Relaxed structures from a DFT study of an adlayer of CO on Ir(111)

They can include metastable forms and reference structures, such as a clean host or a free molecule. Learned potentials proposed many of the starting structures, and made any amorphous part.

A slab (C12Ir96O12), relaxed in rev-vdW-DF2 with the first 64 atoms held:
120
Lattice="10.9144 0 0 -5.4572 9.4522 0 0 0 27.5" pbc="T T F"
Ir 1.364 0.788 6
Ir 4.093 0.788 6
Ir 6.822 0.788 6
Ir 9.55 0.788 6
Ir 0 3.151 6
Ir 2.729 3.151 6
Ir 5.457 3.151 6
Ir 8.186 3.151 6
Ir -1.364 5.514 6
Ir 1.364 5.514 6
Ir 4.093 5.514 6
Ir 6.822 5.514 6
Ir -2.729 7.877 6
Ir 0 7.877 6
Ir 2.729 7.877 6
Ir 5.457 7.877 6
Ir 0 0 8.228
Ir 2.729 0 8.228
Ir 5.457 0 8.228
Ir 8.186 0 8.228
Ir -1.364 2.363 8.228
Ir 1.364 2.363 8.228
Ir 4.093 2.363 8.228
Ir 6.822 2.363 8.228
Ir -2.729 4.726 8.228
Ir 0 4.726 8.228
Ir 2.729 4.726 8.228
Ir 5.457 4.726 8.228
Ir -4.093 7.089 8.228
Ir -1.364 7.089 8.228
Ir 1.364 7.089 8.228
Ir 4.093 7.089 8.228
Ir 0 1.575 10.456
Ir 2.729 1.575 10.456
Ir 5.457 1.575 10.456
Ir 8.186 1.575 10.456
Ir -1.364 3.938 10.456
Ir 1.364 3.938 10.456
Ir 4.093 3.938 10.456
Ir 6.822 3.938 10.456
Ir -2.729 6.301 10.456
Ir 0 6.301 10.456
Ir 2.729 6.301 10.456
Ir 5.457 6.301 10.456
Ir -4.093 8.665 10.456
Ir -1.364 8.665 10.456
Ir 1.364 8.665 10.456
Ir 4.093 8.665 10.456
Ir 1.364 0.788 12.684
Ir 4.093 0.788 12.684
Ir 6.822 0.788 12.684
Ir 9.55 0.788 12.684
Ir 0 3.151 12.684
Ir 2.729 3.151 12.684
Ir 5.457 3.151 12.684
Ir 8.186 3.151 12.684
Ir -1.364 5.514 12.684
Ir 1.364 5.514 12.684
Ir 4.093 5.514 12.684
Ir 6.822 5.514 12.684
Ir -2.729 7.877 12.684
Ir 0 7.877 12.684
Ir 2.729 7.877 12.684
Ir 5.457 7.877 12.684
Ir 5.447 0.006 14.885
Ir -1.352 2.357 14.863
Ir 1.378 2.356 14.933
Ir 4.101 2.359 14.936
Ir 6.812 2.369 14.885
Ir 0.013 4.719 14.863
Ir 2.742 4.719 14.933
Ir 5.465 4.722 14.935
Ir 8.176 4.732 14.885
Ir -4.085 7.085 14.936
Ir -1.374 7.095 14.885
Ir 1.376 7.083 14.863
Ir 4.106 7.082 14.933
Ir -5.444 9.445 14.933
Ir -2.721 9.448 14.935
Ir 2.741 9.445 14.863
Ir 8.198 1.569 17.003
Ir -1.352 3.932 17.003
Ir 0.012 6.295 17.003
Ir 1.377 8.658 17.003
Ir 2.742 1.568 17.236
Ir 4.107 3.931 17.236
Ir 5.471 6.294 17.236
Ir -4.079 8.657 17.236
Ir 5.522 1.539 17.255
Ir -0.043 1.601 17.26
Ir 6.885 3.903 17.255
Ir 1.323 3.963 17.26
Ir -2.664 6.265 17.256
Ir 2.686 6.327 17.261
Ir -1.301 8.629 17.255
Ir 4.051 8.689 17.26
C 5.846 1.352 19.07
C 2.752 1.562 19.086
C -0.345 1.776 19.08
C 7.179 3.733 19.076
C 4.119 3.925 19.086
C 1.065 4.112 19.088
C -2.342 6.079 19.071
C 5.481 6.288 19.086
C 2.386 6.5 19.08
C -1.01 8.461 19.076
C -4.071 8.653 19.086
C 3.792 8.839 19.087
O 6.069 1.223 20.196
O 2.759 1.558 20.24
O -0.558 1.899 20.208
O 7.377 3.619 20.208
O 4.128 3.919 20.24
O 0.892 4.212 20.225
O -2.12 5.951 20.197
O 5.489 6.283 20.24
O 2.175 6.622 20.209
O -0.816 8.348 20.209
O -4.064 8.649 20.24
O 3.617 8.94 20.224

A slab (C12Ir96O12), relaxed in rev-vdW-DF2 with the first 64 atoms held:
120
Lattice="10.9144 0 0 -5.4572 9.4522 0 0 0 27.5" pbc="T T F"
Ir 1.364 0.788 6
Ir 4.093 0.788 6
Ir 6.822 0.788 6
Ir 9.55 0.788 6
Ir 0 3.151 6
Ir 2.729 3.151 6
Ir 5.457 3.151 6
Ir 8.186 3.151 6
Ir -1.364 5.514 6
Ir 1.364 5.514 6
Ir 4.093 5.514 6
Ir 6.822 5.514 6
Ir -2.729 7.877 6
Ir 0 7.877 6
Ir 2.729 7.877 6
Ir 5.457 7.877 6
Ir 0 0 8.228
Ir 2.729 0 8.228
Ir 5.457 0 8.228
Ir 8.186 0 8.228
Ir -1.364 2.363 8.228
Ir 1.364 2.363 8.228
Ir 4.093 2.363 8.228
Ir 6.822 2.363 8.228
Ir -2.729 4.726 8.228
Ir 0 4.726 8.228
Ir 2.729 4.726 8.228
Ir 5.457 4.726 8.228
Ir -4.093 7.089 8.228
Ir -1.364 7.089 8.228
Ir 1.364 7.089 8.228
Ir 4.093 7.089 8.228
Ir 0 1.575 10.456
Ir 2.729 1.575 10.456
Ir 5.457 1.575 10.456
Ir 8.186 1.575 10.456
Ir -1.364 3.938 10.456
Ir 1.364 3.938 10.456
Ir 4.093 3.938 10.456
Ir 6.822 3.938 10.456
Ir -2.729 6.301 10.456
Ir 0 6.301 10.456
Ir 2.729 6.301 10.456
Ir 5.457 6.301 10.456
Ir -4.093 8.665 10.456
Ir -1.364 8.665 10.456
Ir 1.364 8.665 10.456
Ir 4.093 8.665 10.456
Ir 1.364 0.788 12.684
Ir 4.093 0.788 12.684
Ir 6.822 0.788 12.684
Ir 9.55 0.788 12.684
Ir 0 3.151 12.684
Ir 2.729 3.151 12.684
Ir 5.457 3.151 12.684
Ir 8.186 3.151 12.684
Ir -1.364 5.514 12.684
Ir 1.364 5.514 12.684
Ir 4.093 5.514 12.684
Ir 6.822 5.514 12.684
Ir -2.729 7.877 12.684
Ir 0 7.877 12.684
Ir 2.729 7.877 12.684
Ir 5.457 7.877 12.684
Ir 5.447 0.005 14.883
Ir 8.199 0.004 14.868
Ir 1.374 2.342 14.901
Ir -1.359 2.373 14.899
Ir 4.109 2.351 14.93
Ir 6.822 2.373 14.891
Ir 0.006 4.711 14.867
Ir 2.749 4.72 14.89
Ir 5.463 4.723 14.938
Ir 8.183 4.728 14.918
Ir -1.383 7.089 14.884
Ir 1.372 7.088 14.861
Ir 4.095 7.081 14.941
Ir 6.816 7.085 14.923
Ir -5.451 9.443 14.928
Ir -2.721 9.444 14.939
Ir 8.197 1.572 17.017
Ir 1.378 3.938 17.016
Ir 0.022 6.296 16.996
Ir 1.375 8.651 17.003
Ir 2.739 1.572 17.249
Ir 4.082 3.926 17.241
Ir -2.706 6.297 17.222
Ir 5.437 6.297 17.239
Ir -4.094 8.662 17.226
Ir 5.523 1.538 17.252
Ir -0.009 1.595 17.262
Ir 6.863 3.908 17.253
Ir -1.296 3.958 17.261
Ir 2.659 6.294 17.278
Ir -1.3 8.625 17.255
Ir 4.029 8.688 17.262
C -0.875 4.271 19.042
C 5.834 1.342 19.069
C 2.814 1.497 19.094
C -0.132 1.673 19.104
C 7.049 3.791 19.09
C 4.014 3.905 19.09
C 2.205 6.242 19.076
C -2.722 6.312 19.073
C 5.28 6.336 19.083
C -0.926 8.364 19.054
C -4.184 8.68 19.074
C 3.619 8.831 19.067
O -0.576 4.496 20.136
O 6.044 1.207 20.197
O 2.888 1.409 20.243
O 7.183 3.724 20.236
O 3.99 3.894 20.244
O 1.906 6.213 20.192
O -2.758 6.324 20.226
O 5.151 6.373 20.23
O -0.669 8.175 20.165
O -4.259 8.699 20.226
O 3.325 8.92 20.182
O -0.223 1.718 20.254

A slab (C12Ir96O12), relaxed in rev-vdW-DF2 with the first 64 atoms held:
120
Lattice="10.9144 0 0 -5.4572 9.4522 0 0 0 27.5" pbc="T T F"
Ir 1.364 0.788 6
Ir 4.093 0.788 6
Ir 6.822 0.788 6
Ir 9.55 0.788 6
Ir 0 3.151 6
Ir 2.729 3.151 6
Ir 5.457 3.151 6
Ir 8.186 3.151 6
Ir -1.364 5.514 6
Ir 1.364 5.514 6
Ir 4.093 5.514 6
Ir 6.822 5.514 6
Ir -2.729 7.877 6
Ir 0 7.877 6
Ir 2.729 7.877 6
Ir 5.457 7.877 6
Ir 0 0 8.228
Ir 2.729 0 8.228
Ir 5.457 0 8.228
Ir 8.186 0 8.228
Ir -1.364 2.363 8.228
Ir 1.364 2.363 8.228
Ir 4.093 2.363 8.228
Ir 6.822 2.363 8.228
Ir -2.729 4.726 8.228
Ir 0 4.726 8.228
Ir 2.729 4.726 8.228
Ir 5.457 4.726 8.228
Ir -4.093 7.089 8.228
Ir -1.364 7.089 8.228
Ir 1.364 7.089 8.228
Ir 4.093 7.089 8.228
Ir 0 1.575 10.456
Ir 2.729 1.575 10.456
Ir 5.457 1.575 10.456
Ir 8.186 1.575 10.456
Ir -1.364 3.938 10.456
Ir 1.364 3.938 10.456
Ir 4.093 3.938 10.456
Ir 6.822 3.938 10.456
Ir -2.729 6.301 10.456
Ir 0 6.301 10.456
Ir 2.729 6.301 10.456
Ir 5.457 6.301 10.456
Ir -4.093 8.665 10.456
Ir -1.364 8.665 10.456
Ir 1.364 8.665 10.456
Ir 4.093 8.665 10.456
Ir 1.364 0.788 12.684
Ir 4.093 0.788 12.684
Ir 6.822 0.788 12.684
Ir 9.55 0.788 12.684
Ir 0 3.151 12.684
Ir 2.729 3.151 12.684
Ir 5.457 3.151 12.684
Ir 8.186 3.151 12.684
Ir -1.364 5.514 12.684
Ir 1.364 5.514 12.684
Ir 4.093 5.514 12.684
Ir 6.822 5.514 12.684
Ir -2.729 7.877 12.684
Ir 0 7.877 12.684
Ir 2.729 7.877 12.684
Ir 5.457 7.877 12.684
Ir 8.177 0.002 14.883
Ir 4.101 2.346 14.905
Ir 1.379 2.355 14.868
Ir 6.834 2.356 14.928
Ir 9.544 2.369 14.883
Ir -2.72 4.721 14.943
Ir -0.009 4.74 14.892
Ir 2.739 4.721 14.86
Ir 5.476 4.728 14.905
Ir -4.082 7.084 14.937
Ir -1.365 7.09 14.928
Ir 1.348 7.09 14.892
Ir 4.108 7.08 14.868
Ir -5.449 9.448 14.87
Ir -2.718 9.445 14.937
Ir 0.01 9.447 14.943
Ir 0.018 1.577 17.008
Ir 4.1 8.648 17.007
Ir 1.374 3.926 17.06
Ir 4.104 3.932 17.083
Ir 2.744 6.299 17.06
Ir 5.465 1.581 17.24
Ir -1.306 3.904 17.249
Ir 6.821 3.93 17.24
Ir -2.73 6.299 17.243
Ir 0.017 6.292 17.234
Ir 1.423 8.632 17.249
Ir -1.362 8.668 17.243
Ir 8.252 1.538 17.254
Ir 2.704 1.596 17.275
Ir 5.427 6.313 17.275
Ir -4.15 8.698 17.268
C 2.716 4.734 18.468
C 8.527 1.378 19.079
C 5.486 1.576 19.091
C 2.533 1.829 19.106
C -0.925 3.704 19.057
C 6.834 3.913 19.091
C 0.125 6.229 19.083
C -2.789 6.324 19.092
C 5.139 6.345 19.106
C 1.787 8.401 19.058
C -1.415 8.704 19.092
C -4.49 8.894 19.081
O 2.702 4.741 19.665
O 8.713 1.271 20.213
O 5.518 1.546 20.244
O 2.417 1.979 20.243
O -0.664 3.567 20.174
O 6.873 3.9 20.244
O 0.173 6.201 20.234
O -2.84 6.351 20.245
O 4.951 6.371 20.243
O 2.037 8.243 20.174
O -1.464 8.735 20.245
O -4.734 9.034 20.202

A slab (C12Ir96O12), relaxed in rev-vdW-DF2 with the first 64 atoms held:
120
Lattice="10.9144 0 0 -5.4572 9.4522 0 0 0 27.5" pbc="T T F"
Ir 1.364 0.788 6
Ir 4.093 0.788 6
Ir 6.822 0.788 6
Ir 9.55 0.788 6
Ir 0 3.151 6
Ir 2.729 3.151 6
Ir 5.457 3.151 6
Ir 8.186 3.151 6
Ir -1.364 5.514 6
Ir 1.364 5.514 6
Ir 4.093 5.514 6
Ir 6.822 5.514 6
Ir -2.729 7.877 6
Ir 0 7.877 6
Ir 2.729 7.877 6
Ir 5.457 7.877 6
Ir 0 0 8.228
Ir 2.729 0 8.228
Ir 5.457 0 8.228
Ir 8.186 0 8.228
Ir -1.364 2.363 8.228
Ir 1.364 2.363 8.228
Ir 4.093 2.363 8.228
Ir 6.822 2.363 8.228
Ir -2.729 4.726 8.228
Ir 0 4.726 8.228
Ir 2.729 4.726 8.228
Ir 5.457 4.726 8.228
Ir -4.093 7.089 8.228
Ir -1.364 7.089 8.228
Ir 1.364 7.089 8.228
Ir 4.093 7.089 8.228
Ir 0 1.575 10.456
Ir 2.729 1.575 10.456
Ir 5.457 1.575 10.456
Ir 8.186 1.575 10.456
Ir -1.364 3.938 10.456
Ir 1.364 3.938 10.456
Ir 4.093 3.938 10.456
Ir 6.822 3.938 10.456
Ir -2.729 6.301 10.456
Ir 0 6.301 10.456
Ir 2.729 6.301 10.456
Ir 5.457 6.301 10.456
Ir -4.093 8.665 10.456
Ir -1.364 8.665 10.456
Ir 1.364 8.665 10.456
Ir 4.093 8.665 10.456
Ir 1.364 0.788 12.684
Ir 4.093 0.788 12.684
Ir 6.822 0.788 12.684
Ir 9.55 0.788 12.684
Ir 0 3.151 12.684
Ir 2.729 3.151 12.684
Ir 5.457 3.151 12.684
Ir 8.186 3.151 12.684
Ir -1.364 5.514 12.684
Ir 1.364 5.514 12.684
Ir 4.093 5.514 12.684
Ir 6.822 5.514 12.684
Ir -2.729 7.877 12.684
Ir 0 7.877 12.684
Ir 2.729 7.877 12.684
Ir 5.457 7.877 12.684
Ir 5.451 0.012 14.877
Ir 8.193 0.009 14.86
Ir -1.346 2.37 14.897
Ir 1.376 2.36 14.926
Ir 4.101 2.357 14.94
Ir 6.823 2.381 14.89
Ir 0.003 4.704 14.893
Ir 2.743 4.718 14.924
Ir 5.458 4.732 14.932
Ir 8.18 4.732 14.919
Ir -1.367 7.072 14.883
Ir 1.367 7.076 14.867
Ir 4.089 7.082 14.927
Ir 6.819 7.085 14.9
Ir -5.449 9.441 14.905
Ir -2.709 9.446 14.916
Ir 8.198 1.576 17.011
Ir 0.008 6.289 17.01
Ir -4.081 8.654 17.038
Ir 1.374 8.659 17
Ir 5.524 1.546 17.25
Ir 1.361 3.934 17.229
Ir 4.102 3.933 17.223
Ir 6.842 3.935 17.227
Ir -1.304 8.624 17.233
Ir 4.045 8.699 17.242
Ir 0.006 1.537 17.256
Ir 2.757 1.513 17.276
Ir -1.354 3.933 17.252
Ir -2.719 6.331 17.258
Ir 2.674 6.323 17.26
Ir 5.449 6.352 17.268
C -0.778 8.347 18.998
C 3.553 8.955 19.018
C 2.869 1.251 19.103
C 0.043 1.351 19.096
C 5.886 1.403 19.063
C -1.344 3.949 19.1
C 1.369 3.867 19.078
C 4.113 3.931 19.075
C 6.861 3.988 19.077
C 2.341 6.447 19.08
C -2.744 6.52 19.098
C 5.347 6.61 19.096
O -0.427 8.163 20.084
O 3.204 9.133 20.105
O 2.978 1.057 20.237
O 0.084 1.217 20.242
O 6.128 1.32 20.19
O 1.387 3.789 20.228
O 4.122 3.927 20.229
O 6.857 4.06 20.228
O 2.11 6.527 20.208
O -2.778 6.653 20.244
O 5.246 6.793 20.234
O -1.334 3.958 20.255

A slab (C14Ir96O14), relaxed in rev-vdW-DF2 with the first 64 atoms held:
124
Lattice="10.9144 0 0 -5.4572 9.4522 0 0 0 27.5" pbc="T T F"
Ir 1.364 0.788 6
Ir 4.093 0.788 6
Ir 6.822 0.788 6
Ir 9.55 0.788 6
Ir 0 3.151 6
Ir 2.729 3.151 6
Ir 5.457 3.151 6
Ir 8.186 3.151 6
Ir -1.364 5.514 6
Ir 1.364 5.514 6
Ir 4.093 5.514 6
Ir 6.822 5.514 6
Ir -2.729 7.877 6
Ir 0 7.877 6
Ir 2.729 7.877 6
Ir 5.457 7.877 6
Ir 0 0 8.228
Ir 2.729 0 8.228
Ir 5.457 0 8.228
Ir 8.186 0 8.228
Ir -1.364 2.363 8.228
Ir 1.364 2.363 8.228
Ir 4.093 2.363 8.228
Ir 6.822 2.363 8.228
Ir -2.729 4.726 8.228
Ir 0 4.726 8.228
Ir 2.729 4.726 8.228
Ir 5.457 4.726 8.228
Ir -4.093 7.089 8.228
Ir -1.364 7.089 8.228
Ir 1.364 7.089 8.228
Ir 4.093 7.089 8.228
Ir 0 1.575 10.456
Ir 2.729 1.575 10.456
Ir 5.457 1.575 10.456
Ir 8.186 1.575 10.456
Ir -1.364 3.938 10.456
Ir 1.364 3.938 10.456
Ir 4.093 3.938 10.456
Ir 6.822 3.938 10.456
Ir -2.729 6.301 10.456
Ir 0 6.301 10.456
Ir 2.729 6.301 10.456
Ir 5.457 6.301 10.456
Ir -4.093 8.665 10.456
Ir -1.364 8.665 10.456
Ir 1.364 8.665 10.456
Ir 4.093 8.665 10.456
Ir 1.364 0.788 12.684
Ir 4.093 0.788 12.684
Ir 6.822 0.788 12.684
Ir 9.55 0.788 12.684
Ir 0 3.151 12.684
Ir 2.729 3.151 12.684
Ir 5.457 3.151 12.684
Ir 8.186 3.151 12.684
Ir -1.364 5.514 12.684
Ir 1.364 5.514 12.684
Ir 4.093 5.514 12.684
Ir 6.822 5.514 12.684
Ir -2.729 7.877 12.684
Ir 0 7.877 12.684
Ir 2.729 7.877 12.684
Ir 5.457 7.877 12.684
Ir -1.359 2.36 14.863
Ir 1.372 2.356 14.915
Ir 4.095 2.363 14.915
Ir 6.812 2.358 14.879
Ir -2.729 4.737 14.879
Ir 0.015 4.735 14.88
Ir 2.736 4.722 14.914
Ir 5.47 4.719 14.925
Ir -4.091 7.087 14.915
Ir -1.361 7.097 14.907
Ir 1.371 7.085 14.912
Ir 4.1 7.085 14.914
Ir -5.447 9.45 14.915
Ir -0.005 9.446 14.907
Ir 2.729 9.436 14.88
Ir -2.726 9.451 14.913
Ir 8.199 1.571 17.002
Ir -1.353 3.93 17.002
Ir -0.056 1.608 17.25
Ir 2.723 1.575 17.22
Ir 5.496 1.571 17.223
Ir 1.346 3.93 17.227
Ir 4.122 3.926 17.221
Ir 6.899 3.894 17.248
Ir -2.705 6.271 17.223
Ir 0 6.277 17.221
Ir 2.742 6.294 17.206
Ir 5.483 6.283 17.221
Ir -4.095 8.67 17.22
Ir -1.358 8.662 17.209
Ir 1.386 8.677 17.221
Ir 4.091 8.685 17.227
C -0.466 1.846 19.046
C 7.328 3.648 19.038
C 2.682 1.587 19.069
C 5.579 1.587 19.072
C 1.28 3.908 19.076
C 4.176 3.908 19.07
C -2.676 6.192 19.072
C -0.018 6.232 19.07
C 5.526 6.248 19.07
C 2.758 6.286 19.057
C -4.124 8.702 19.069
C -1.356 8.662 19.06
C 1.417 8.717 19.071
C 4.079 8.755 19.076
O 7.622 3.479 20.143
O 2.656 1.595 20.222
O 5.614 1.601 20.225
O -0.761 2.018 20.15
O 1.255 3.888 20.228
O 4.215 3.896 20.223
O -2.67 6.158 20.224
O -0.013 6.226 20.224
O 5.558 6.223 20.223
O 2.771 6.28 20.21
O -4.143 8.722 20.222
O -1.358 8.664 20.213
O 1.426 8.718 20.224
O 4.085 8.79 20.228

A slab (C14Ir96O14), relaxed in rev-vdW-DF2 with the first 64 atoms held:
124
Lattice="10.9144 0 0 -5.4572 9.4522 0 0 0 27.5" pbc="T T F"
Ir 1.364 0.788 6
Ir 4.093 0.788 6
Ir 6.822 0.788 6
Ir 9.55 0.788 6
Ir 0 3.151 6
Ir 2.729 3.151 6
Ir 5.457 3.151 6
Ir 8.186 3.151 6
Ir -1.364 5.514 6
Ir 1.364 5.514 6
Ir 4.093 5.514 6
Ir 6.822 5.514 6
Ir -2.729 7.877 6
Ir 0 7.877 6
Ir 2.729 7.877 6
Ir 5.457 7.877 6
Ir 0 0 8.228
Ir 2.729 0 8.228
Ir 5.457 0 8.228
Ir 8.186 0 8.228
Ir -1.364 2.363 8.228
Ir 1.364 2.363 8.228
Ir 4.093 2.363 8.228
Ir 6.822 2.363 8.228
Ir -2.729 4.726 8.228
Ir 0 4.726 8.228
Ir 2.729 4.726 8.228
Ir 5.457 4.726 8.228
Ir -4.093 7.089 8.228
Ir -1.364 7.089 8.228
Ir 1.364 7.089 8.228
Ir 4.093 7.089 8.228
Ir 0 1.575 10.456
Ir 2.729 1.575 10.456
Ir 5.457 1.575 10.456
Ir 8.186 1.575 10.456
Ir -1.364 3.938 10.456
Ir 1.364 3.938 10.456
Ir 4.093 3.938 10.456
Ir 6.822 3.938 10.456
Ir -2.729 6.301 10.456
Ir 0 6.301 10.456
Ir 2.729 6.301 10.456
Ir 5.457 6.301 10.456
Ir -4.093 8.665 10.456
Ir -1.364 8.665 10.456
Ir 1.364 8.665 10.456
Ir 4.093 8.665 10.456
Ir 1.364 0.788 12.684
Ir 4.093 0.788 12.684
Ir 6.822 0.788 12.684
Ir 9.55 0.788 12.684
Ir 0 3.151 12.684
Ir 2.729 3.151 12.684
Ir 5.457 3.151 12.684
Ir 8.186 3.151 12.684
Ir -1.364 5.514 12.684
Ir 1.364 5.514 12.684
Ir 4.093 5.514 12.684
Ir 6.822 5.514 12.684
Ir -2.729 7.877 12.684
Ir 0 7.877 12.684
Ir 2.729 7.877 12.684
Ir 5.457 7.877 12.684
Ir 2.733 -0.001 14.923
Ir 8.189 0.003 14.908
Ir 1.367 2.348 14.89
Ir 4.096 2.348 14.889
Ir 6.83 2.358 14.908
Ir 9.549 2.359 14.908
Ir -2.726 4.725 14.919
Ir -0.009 4.731 14.889
Ir 2.731 4.725 14.862
Ir 5.472 4.731 14.889
Ir -4.09 7.086 14.923
Ir -1.362 7.088 14.92
Ir 1.356 7.094 14.889
Ir 4.107 7.095 14.89
Ir 0.002 9.45 14.919
Ir -5.454 9.451 14.919
Ir 1.38 3.934 17.064
Ir 4.101 3.934 17.063
Ir 2.74 6.29 17.064
Ir 0.025 1.591 17.22
Ir 5.452 1.589 17.222
Ir 8.194 1.571 17.217
Ir -1.331 3.935 17.222
Ir 6.806 3.936 17.222
Ir -2.717 6.292 17.232
Ir 0.033 6.282 17.236
Ir 1.386 8.636 17.222
Ir 4.093 8.637 17.22
Ir -4.086 8.661 17.219
Ir -1.35 8.658 17.231
Ir 2.74 1.595 17.252
Ir 5.446 6.284 17.252
C 2.744 4.718 18.466
C 0.068 1.642 19.072
C 5.421 1.627 19.074
C 8.199 1.568 19.066
C 2.746 1.827 19.091
C -1.274 3.943 19.074
C 6.743 3.942 19.074
C 0.238 6.159 19.076
C 5.243 6.168 19.091
C -2.72 6.283 19.081
C 1.415 8.572 19.073
C 4.079 8.585 19.072
C -4.086 8.668 19.07
C -1.338 8.656 19.081
O 2.747 4.716 19.664
O 5.413 1.628 20.226
O 8.201 1.567 20.219
O 0.084 1.652 20.224
O 2.75 1.981 20.233
O 6.728 3.946 20.226
O -1.265 3.95 20.226
O 0.375 6.077 20.216
O 5.109 6.092 20.233
O -2.724 6.278 20.235
O 1.421 8.552 20.226
O 4.085 8.575 20.225
O -4.085 8.673 20.223
O -1.33 8.653 20.234

A slab (C14Ir96O14), relaxed in rev-vdW-DF2 with the first 64 atoms held:
124
Lattice="10.9144 0 0 -5.4572 9.4522 0 0 0 27.5" pbc="T T F"
Ir 1.364 0.788 6
Ir 4.093 0.788 6
Ir 6.822 0.788 6
Ir 9.55 0.788 6
Ir 0 3.151 6
Ir 2.729 3.151 6
Ir 5.457 3.151 6
Ir 8.186 3.151 6
Ir -1.364 5.514 6
Ir 1.364 5.514 6
Ir 4.093 5.514 6
Ir 6.822 5.514 6
Ir -2.729 7.877 6
Ir 0 7.877 6
Ir 2.729 7.877 6
Ir 5.457 7.877 6
Ir 0 0 8.228
Ir 2.729 0 8.228
Ir 5.457 0 8.228
Ir 8.186 0 8.228
Ir -1.364 2.363 8.228
Ir 1.364 2.363 8.228
Ir 4.093 2.363 8.228
Ir 6.822 2.363 8.228
Ir -2.729 4.726 8.228
Ir 0 4.726 8.228
Ir 2.729 4.726 8.228
Ir 5.457 4.726 8.228
Ir -4.093 7.089 8.228
Ir -1.364 7.089 8.228
Ir 1.364 7.089 8.228
Ir 4.093 7.089 8.228
Ir 0 1.575 10.456
Ir 2.729 1.575 10.456
Ir 5.457 1.575 10.456
Ir 8.186 1.575 10.456
Ir -1.364 3.938 10.456
Ir 1.364 3.938 10.456
Ir 4.093 3.938 10.456
Ir 6.822 3.938 10.456
Ir -2.729 6.301 10.456
Ir 0 6.301 10.456
Ir 2.729 6.301 10.456
Ir 5.457 6.301 10.456
Ir -4.093 8.665 10.456
Ir -1.364 8.665 10.456
Ir 1.364 8.665 10.456
Ir 4.093 8.665 10.456
Ir 1.364 0.788 12.684
Ir 4.093 0.788 12.684
Ir 6.822 0.788 12.684
Ir 9.55 0.788 12.684
Ir 0 3.151 12.684
Ir 2.729 3.151 12.684
Ir 5.457 3.151 12.684
Ir 8.186 3.151 12.684
Ir -1.364 5.514 12.684
Ir 1.364 5.514 12.684
Ir 4.093 5.514 12.684
Ir 6.822 5.514 12.684
Ir -2.729 7.877 12.684
Ir 0 7.877 12.684
Ir 2.729 7.877 12.684
Ir 5.457 7.877 12.684
Ir 1.356 2.353 14.879
Ir 4.105 2.356 14.877
Ir 6.829 2.357 14.916
Ir 9.55 2.357 14.915
Ir -2.725 4.723 14.919
Ir -0.013 4.734 14.885
Ir 2.732 4.739 14.879
Ir 5.475 4.733 14.884
Ir -4.091 7.088 14.919
Ir -1.36 7.088 14.919
Ir 1.369 7.092 14.915
Ir 4.094 7.092 14.915
Ir -2.725 9.433 14.885
Ir 0.009 9.448 14.915
Ir 2.732 9.45 14.913
Ir 5.455 9.45 14.915
Ir 2.74 1.591 17.074
Ir 1.397 3.919 17.069
Ir 4.086 3.92 17.075
Ir 5.439 1.586 17.243
Ir 8.194 1.573 17.229
Ir -1.325 3.927 17.212
Ir 6.807 3.928 17.215
Ir -2.718 6.295 17.219
Ir 0.029 6.274 17.212
Ir 5.452 6.276 17.209
Ir -4.073 8.682 17.21
Ir -1.363 8.682 17.215
Ir 1.371 8.658 17.228
Ir 4.105 8.658 17.218
Ir 0.036 1.583 17.252
Ir 2.74 6.266 17.253
C 2.726 3.151 18.527
C 8.198 1.576 19.078
C 0.232 1.69 19.091
C 5.242 1.7 19.083
C -1.264 3.915 19.065
C 6.752 3.916 19.068
C 2.746 6.039 19.093
C 0.07 6.225 19.066
C 5.42 6.226 19.063
C -2.712 6.292 19.069
C -4.046 8.735 19.063
C -1.379 8.735 19.067
C 1.37 8.652 19.077
C 4.116 8.651 19.069
O 2.73 3.146 19.721
O 8.201 1.578 20.232
O 0.36 1.76 20.234
O 5.114 1.774 20.226
O -1.248 3.906 20.217
O 6.742 3.907 20.22
O 2.75 5.89 20.235
O 0.087 6.215 20.218
O 5.412 6.217 20.215
O -2.708 6.29 20.222
O 1.369 8.648 20.231
O 4.123 8.646 20.223
O -4.043 8.746 20.215
O -1.375 8.747 20.219
